Relaxed structures from a DFT study of gaseous AlH(OiPr); name: hydrido(isopropoxo)aluminium

They can include metastable forms and fragments. An ion may have rearranged or come apart. Learned potentials proposed many of the starting structures.

The neutral form of AlH(OiPr) (1 Al, 3 C, 8 H and 1 O atoms, doublet), relaxed in ωB97X-D3(BJ):
13
pbc="F F F"
Al -2.42 1.435 -0.02
H -2.593 3.022 -0.178
C 0.639 -0.592 -1.245
C -0.144 -0.346 0.04
C 0.757 -0.333 1.271
O -0.816 0.898 -0.058
H -0.036 -0.601 -2.115
H 1.381 0.209 -1.393
H 1.168 -1.558 -1.205
H -0.889 -1.158 0.158
H 0.164 -0.161 2.182
H 1.5 0.475 1.185
H 1.29 -1.291 1.379

The cation of AlH(OiPr) (1 Al, 3 C, 8 H and 1 O atoms, charge +1, singlet), relaxed in ωB97X-D3(BJ):
13
pbc="F F F"
Al -1.933 1.936 -0.102
H -2.809 3.203 -0.182
C 0.639 -0.588 -1.25
C -0.141 -0.523 0.049
C 0.721 -0.369 1.287
O -1.053 0.613 -0.019
H -0.035 -0.671 -2.116
H 1.279 0.3 -1.368
H 1.288 -1.476 -1.242
H -0.798 -1.4 0.146
H 0.105 -0.298 2.196
H 1.363 0.523 1.21
H 1.374 -1.249 1.39

The anion of AlH(OiPr) (1 Al, 3 C, 8 H and 1 O atoms, charge -1, singlet), relaxed in ωB97X-D3(BJ):
13
pbc="F F F"
Al 0.227 -2.649 1.264
H -1.276 -2.028 1.852
C 0.782 1.173 0.509
C -0.065 -0.035 0.095
C -0.509 0.082 -1.368
O 0.656 -1.214 0.285
H 0.235 2.123 0.375
H 1.071 1.081 1.569
H 1.707 1.209 -0.092
H -0.979 -0.048 0.727
H -1.082 1.009 -1.549
H 0.374 0.075 -2.031
H -1.142 -0.779 -1.636
